Relaxed structures: P4/mmm FePt(001) on Fd-3m MgAl2O4(110)

6 cells of FePt(001) on 1 of MgAl2O4(110), with [100] along [1-10]; the film is strained by +4.5% and −1.5% in the plane and −1.7% along its normal. The learned potential PET-MAD placed the film on the substrate, for up to three pairs of terminations. DFT then relaxed up to 6 Å on each side of the interface, with the rest of the substrate held and the rest of the film rigid, and the same atoms of each slab alone.

The strained slab of P4/mmm FePt(001) alone (24 Fe and 24 Pt atoms), relaxed in r2SCAN+rVV10:
48
Lattice="5.7005 0 0 0 8.0617 0 0 0 25.92" pbc="T T F"
Fe 1.421 1.662 6.631
Fe 4.271 1.662 6.631
Fe 1.421 4.349 6.631
Fe 4.271 4.349 6.631
Fe 1.421 7.036 6.631
Fe 4.271 7.036 6.631
Pt 2.846 0.318 8.407
Pt 5.696 0.318 8.407
Pt 2.846 3.005 8.407
Pt 5.696 3.005 8.407
Pt 2.846 5.693 8.407
Pt 5.696 5.693 8.407
Fe 1.42 1.662 10.233
Fe 4.271 1.662 10.233
Fe 1.42 4.349 10.233
Fe 4.271 4.349 10.233
Fe 1.42 7.037 10.233
Fe 4.271 7.037 10.233
Pt 2.845 0.319 12.048
Pt 5.696 0.319 12.048
Pt 2.845 3.006 12.048
Pt 5.696 3.006 12.048
Pt 2.845 5.693 12.048
Pt 5.696 5.693 12.048
Fe 1.42 1.662 13.872
Fe 4.271 1.662 13.872
Fe 1.42 4.35 13.872
Fe 4.271 4.35 13.872
Fe 1.42 7.037 13.872
Fe 4.271 7.037 13.872
Pt 2.845 0.319 15.695
Pt 5.696 0.319 15.695
Pt 2.845 3.006 15.695
Pt 5.696 3.006 15.695
Pt 2.845 5.693 15.695
Pt 5.696 5.693 15.695
Fe 1.42 1.662 17.519
Fe 4.271 1.662 17.519
Fe 1.42 4.35 17.519
Fe 4.271 4.35 17.519
Fe 1.42 7.037 17.519
Fe 4.271 7.037 17.519
Pt 2.845 0.319 19.342
Pt 5.696 0.319 19.342
Pt 2.845 3.006 19.342
Pt 5.696 3.006 19.342
Pt 2.845 5.693 19.342
Pt 5.696 5.693 19.342

The interface (28 Al, 24 Fe, 14 Mg, 56 O and 24 Pt atoms), relaxed in r2SCAN+rVV10:
146
Lattice="5.7005 0 0 0 8.0617 0 0 0 48" pbc="T T F"
O 3.697 4.549 6.733
O 2.929 1.198 6.939
Al 3.006 3.001 7.066
Mg 2.95 5.984 7.932
O 1.476 2.97 7.996
Mg 5.477 4.125 7.985
O 1.402 7.169 8.142
Al 1.571 0.89 8.213
O 4.378 7.204 8.249
Al 4.166 0.88 8.354
O 4.21 2.736 8.398
O 0.067 0.906 9.273
Al 0.059 6.991 9.425
O 2.78 1.151 9.555
Al 2.868 3.035 9.7
O 2.862 4.902 9.681
O 0.004 5.119 9.653
Mg 0.008 1.99 10.937
O 1.563 3.14 10.995
O 4.139 3.13 11.046
Al 1.419 5.048 10.961
Al 4.286 5.063 10.975
O 1.259 6.923 10.966
O 4.456 6.942 10.986
Mg 2.849 7.974 11.04
O 2.85 4.93 12.249
O 0 5.147 12.249
Al 2.85 3.023 12.402
Al 0 7.054 12.402
O 0 0.899 12.555
O 2.85 1.116 12.555
Al 1.425 1.008 13.827
Al 4.275 1.008 13.827
O 1.578 2.915 13.827
O 4.122 2.915 13.827
Mg 0 4.031 13.827
Mg 2.85 6.046 13.827
O 1.272 7.162 13.827
O 4.429 7.162 13.827
O 0 0.899 15.099
O 2.85 1.116 15.099
Al 2.85 3.023 15.252
Al 0 7.054 15.252
O 2.85 4.93 15.405
O 0 5.147 15.405
Mg 2.85 0 16.677
Mg 0 2.015 16.677
O 1.578 3.131 16.677
O 4.122 3.131 16.677
Al 1.425 5.039 16.677
Al 4.275 5.039 16.677
O 1.272 6.946 16.677
O 4.429 6.946 16.677
O 2.85 4.93 17.949
O 0 5.147 17.949
Al 2.85 3.023 18.102
Al 0 7.054 18.102
O 0 0.899 18.256
O 2.85 1.116 18.256
Al 1.425 1.008 19.527
Al 4.275 1.008 19.527
O 1.578 2.915 19.527
O 4.122 2.915 19.527
Mg 0 4.031 19.527
Mg 2.85 6.046 19.527
O 1.272 7.162 19.527
O 4.429 7.162 19.527
O 0 0.899 20.799
O 2.85 1.116 20.799
Al 2.85 3.023 20.953
Al 0 7.054 20.953
O 2.85 4.93 21.106
O 0 5.147 21.106
Mg 2.85 7.985 22.31
Mg 0 2.022 22.386
O 1.57 3.149 22.363
O 4.13 3.149 22.363
Al 1.419 5.046 22.387
Al 4.281 5.046 22.386
O 1.252 6.931 22.376
O 4.448 6.931 22.375
O 2.85 4.928 23.667
O 0 5.098 23.712
O 2.85 1.169 23.779
Al 2.85 3.06 23.75
Al -0.001 6.989 23.896
O 0 0.951 24.033
Al 1.535 0.912 25.037
Al 4.165 0.912 25.037
O 1.333 7.213 25.113
O 4.366 7.213 25.112
O 1.546 2.84 25.203
O 4.152 2.84 25.203
Mg 2.849 6.088 25.293
Mg 5.699 4.015 25.36
O 2.851 1.029 26.339
Al 2.849 2.902 26.538
O 2.848 4.725 26.669
Pt 1.39 5.148 28.291
Pt 4.305 5.148 28.285
Pt 1.425 7.847 28.338
Pt 4.268 7.847 28.335
Pt 1.41 2.482 28.659
Pt 4.301 2.482 28.656
Fe 5.698 0.923 30.137
Fe 2.853 0.976 30.137
Fe 5.699 4.004 30.13
Fe 2.849 6.482 30.09
Fe 5.695 6.459 30.05
Fe 2.853 3.938 30.155
Pt 1.418 2.452 31.876
Pt 4.282 2.452 31.879
Pt 1.425 5.152 31.986
Pt 4.273 5.152 31.985
Pt 1.424 7.817 31.974
Pt 4.273 7.817 31.976
Fe 2.849 1.109 33.761
Fe 5.699 1.109 33.761
Fe 2.849 3.796 33.761
Fe 5.699 3.796 33.761
Fe 2.849 6.483 33.761
Fe 5.699 6.483 33.761
Pt 1.424 2.453 35.585
Pt 4.274 2.453 35.585
Pt 1.424 5.14 35.585
Pt 4.274 5.14 35.585
Pt 1.424 7.827 35.585
Pt 4.274 7.827 35.585
Fe 2.849 1.109 37.408
Fe 5.699 1.109 37.408
Fe 2.849 3.796 37.408
Fe 5.699 3.796 37.408
Fe 2.849 6.483 37.408
Fe 5.699 6.483 37.408
Pt 1.424 2.453 39.232
Pt 4.274 2.453 39.232
Pt 1.424 5.14 39.232
Pt 4.274 5.14 39.232
Pt 1.424 7.827 39.232
Pt 4.274 7.827 39.232
Fe 2.849 1.109 41.056
Fe 5.699 1.109 41.056
Fe 2.849 3.796 41.056
Fe 5.699 3.796 41.056
Fe 2.849 6.483 41.056
Fe 5.699 6.483 41.056

The strained slab of P4/mmm FePt(001) alone (24 Fe and 24 Pt atoms), relaxed in r2SCAN+rVV10:
48
Lattice="5.7005 0 0 0 8.0617 0 0 0 25.92" pbc="T T F"
Pt 1.43 2.175 6.669
Pt 4.28 2.175 6.669
Pt 1.43 4.862 6.669
Pt 4.28 4.862 6.669
Pt 1.43 7.549 6.669
Pt 4.28 7.549 6.669
Fe 0.005 0.831 8.388
Fe 2.855 0.831 8.388
Fe 0.005 3.519 8.388
Fe 2.855 3.519 8.388
Fe 0.005 6.206 8.388
Fe 2.855 6.206 8.388
Pt 1.431 2.175 10.246
Pt 4.281 2.175 10.246
Pt 1.431 4.862 10.246
Pt 4.281 4.862 10.246
Pt 1.431 7.549 10.246
Pt 4.281 7.549 10.246
Fe 0.006 0.831 12.048
Fe 2.856 0.831 12.048
Fe 0.006 3.518 12.048
Fe 2.856 3.518 12.048
Fe 0.006 6.206 12.048
Fe 2.856 6.206 12.048
Pt 1.431 2.175 13.872
Pt 4.281 2.175 13.872
Pt 1.431 4.862 13.872
Pt 4.281 4.862 13.872
Pt 1.431 7.549 13.872
Pt 4.281 7.549 13.872
Fe 0.006 0.831 15.695
Fe 2.856 0.831 15.695
Fe 0.006 3.518 15.695
Fe 2.856 3.518 15.695
Fe 0.006 6.206 15.695
Fe 2.856 6.206 15.695
Pt 1.431 2.175 17.519
Pt 4.281 2.175 17.519
Pt 1.431 4.862 17.519
Pt 4.281 4.862 17.519
Pt 1.431 7.549 17.519
Pt 4.281 7.549 17.519
Fe 0.006 0.831 19.342
Fe 2.856 0.831 19.342
Fe 0.006 3.518 19.342
Fe 2.856 3.518 19.342
Fe 0.006 6.206 19.342
Fe 2.856 6.206 19.342
